Relaxed structures: R-3m PdCoO2(01-15) on Fm-3m Pd(111)

1 cell of PdCoO2(01-15) on 3 of Pd(111), with [2-1-10] along [10-1]; the film is strained by −0.2% and −2.2% in the plane and +0.8% along its normal. The learned potential PET-MAD placed the film on the substrate, for up to three pairs of terminations. DFT then relaxed up to 6 Å on each side of the interface, with the rest of the substrate held and the rest of the film rigid, and the same atoms of each slab alone.

The interface (6 Co, 12 O and 24 Pd atoms), relaxed in r2SCAN+rVV10:
42
Lattice="2.7557 0 0 -1.3779 7.1597 0 0 0 38.4" pbc="T T F"
Pd 1.381 0.795 7.069
Pd 0.003 3.182 7.069
Pd 1.381 5.568 7.069
Pd 0.001 1.588 9.324
Pd 1.379 3.975 9.324
Pd 0.001 6.361 9.324
Pd 0 0 11.551
Pd 1.378 2.387 11.551
Pd 0 4.773 11.551
Pd 1.406 0.8 13.769
Pd 0.019 3.208 13.752
Pd 1.402 5.609 13.835
Pd 0.035 1.579 15.95
Pd 1.402 3.994 15.981
Pd 0.021 6.424 16.176
Pd 1.41 2.226 18.123
Pd 0.026 4.726 18.236
Pd -1.356 7.121 18.641
Pd 1.403 3.58 20.194
O 0.018 0.578 20.818
Co 0.018 6.533 21.056
O 1.395 5.275 21.277
Pd 0.018 2.165 22.059
O 0.017 6.399 22.961
Co 1.395 5.129 23.118
O 0.017 3.844 23.238
Pd 1.395 0.851 24.107
O 1.395 4.988 25.008
Co 0.017 3.723 25.131
O 1.394 2.46 25.27
Pd 1.396 6.619 26.151
O 0.017 3.597 27.019
Co 1.393 2.333 27.171
O 0.016 1.078 27.302
Pd 0.017 5.22 28.16
O 1.394 2.21 29.068
Co 0.014 0.946 29.212
O 0.015 6.849 29.302
Pd 1.392 3.892 30.167
O 0.014 0.728 31.075
Co 0.012 6.633 31.118
O 1.391 5.448 31.351

The strained slab of R-3m PdCoO2(01-15) alone (6 Co, 12 O and 6 Pd atoms), relaxed in r2SCAN+rVV10:
24
Lattice="2.7557 0 0 -1.3779 7.1597 0 0 0 25.6" pbc="T T F"
Pd 1.396 3.498 7.216
O 0.019 0.608 7.924
Co 0.019 6.584 8.137
O 1.397 5.29 8.201
Pd 0.018 2.164 9.127
O 0.018 6.367 9.978
Co 1.396 5.104 10.103
O 0.018 3.834 10.249
Pd 1.397 0.827 11.131
O 1.397 4.976 11.998
Co 0.019 3.711 12.138
O 1.397 2.446 12.28
Pd 1.399 6.6 13.159
O 0.02 3.578 14.027
Co 1.396 2.314 14.179
O 0.019 1.06 14.31
Pd 0.02 5.201 15.168
O 1.397 2.191 16.076
Co 0.017 0.927 16.22
O 0.018 6.83 16.311
Pd 1.395 3.873 17.175
O 0.017 0.709 18.083
Co 0.015 6.614 18.126
O 1.394 5.429 18.359

The interface (6 Co, 12 O and 24 Pd atoms), relaxed in r2SCAN+rVV10:
42
Lattice="2.7557 0 0 -1.3779 7.1597 0 0 0 38.4" pbc="T T F"
Pd 1.381 0.795 7.088
Pd 0.003 3.182 7.088
Pd 1.381 5.568 7.088
Pd 0.001 1.588 9.343
Pd 1.379 3.975 9.343
Pd 0.001 6.361 9.343
Pd 0 0 11.571
Pd 1.378 2.387 11.571
Pd 0 4.773 11.571
Pd 1.403 0.761 13.773
Pd 0.018 3.184 13.772
Pd 1.399 5.594 13.878
Pd 0.029 1.498 15.921
Pd 1.396 3.989 15.999
Pd 0.008 6.343 16.327
Pd 1.401 2.32 18.024
Pd 0.026 4.75 18.408
Pd 0.022 0.033 18.687
O 0.014 3.793 20.232
Co 1.391 2.551 20.381
O 0.013 1.274 20.493
Pd 0.011 5.409 21.366
O 1.388 2.406 22.282
Co 0.01 1.143 22.384
O 0.009 7.04 22.517
Pd 1.387 4.029 23.411
O 0.009 1.022 24.28
Co 0.008 6.918 24.412
O 1.386 5.653 24.556
Pd 0.009 2.647 25.429
O 0.008 6.788 26.305
Co 1.384 5.522 26.446
O 0.007 4.26 26.595
Pd 1.386 1.252 27.447
O 1.384 5.399 28.333
Co 0.005 4.133 28.487
O 1.384 2.866 28.619
Pd 1.383 7.077 29.443
O 0.004 3.947 30.389
Co 1.381 2.648 30.465
O 0.004 1.462 30.684
Pd 0.008 5.734 31.346

The strained slab of R-3m PdCoO2(01-15) alone (6 Co, 12 O and 6 Pd atoms), relaxed in r2SCAN+rVV10:
24
Lattice="2.7557 0 0 -1.3779 7.1597 0 0 0 25.6" pbc="T T F"
O 0.003 3.767 7.252
O 0.003 1.311 7.521
Co 1.381 2.577 7.464
Pd 0.003 5.337 8.412
O 1.381 2.389 9.287
Co 0.003 1.126 9.383
O 0.003 7.016 9.53
Pd 1.382 4.009 10.421
O 0.004 0.994 11.294
Co 0.004 6.896 11.418
O 1.382 5.626 11.566
Pd 0.005 2.616 12.441
O 0.005 6.756 13.317
Co 1.38 5.491 13.458
O 0.003 4.228 13.606
Pd 1.382 1.221 14.458
O 1.381 5.368 15.345
Co 0.001 4.102 15.499
O 1.38 2.835 15.631
Pd 1.379 7.046 16.454
O 0.001 3.915 17.401
Co 1.377 2.617 17.476
O 0 1.43 17.696
Pd 0.005 5.703 18.357
